Relaxed crystal structures

SmOBr (P4/nmm), relaxed in rev-vdW-DF2:
{"group": "P4/nmm", "origin": 2, "cell": {"a": 3.949, "c": 7.913}, "sites": [["Sm", "2c", 0.25, 0.25, 0.1485], ["O", "2a", 0.75, 0.25, 0], ["Br", "2c", 0.25, 0.25, 0.6519]]}

AcOCl (P4/nmm), relaxed in rev-vdW-DF2:
{"group": "P4/nmm", "origin": 2, "cell": {"a": 4.239, "c": 7.099}, "sites": [["Ac", "2c", 0.25, 0.25, 0.1793], ["O", "2a", 0.75, 0.25, 0], ["Cl", "2c", 0.25, 0.25, 0.6311]]}

RaCl2 (P4/nmm), relaxed in rev-vdW-DF2:
{"group": "P4/nmm", "origin": 2, "cell": {"a": 4.818, "c": 8.186}, "sites": [["Ra", "2c", 0.25, 0.25, 0.2462], ["Cl", "2a", 0.75, 0.25, 0], ["Cl", "2c", 0.25, 0.25, 0.6388]]}

RaCl2 (Fm-3m), no spin, relaxed in rev-vdW-DF2:
{"group": "Fm-3m", "cell": {"a": 7.476}, "sites": [["Ra", "4a", 0, 0, 0], ["Cl", "8c", 0.25, 0.25, 0.25]]}

ScOCl (P4/nmm), relaxed in rev-vdW-DF2:
{"group": "P4/nmm", "origin": 2, "cell": {"a": 3.544, "c": 7.699}, "sites": [["Sc", "2c", 0.25, 0.25, 0.1379], ["O", "2a", 0.75, 0.25, 0], ["Cl", "2c", 0.25, 0.25, 0.6708]]}
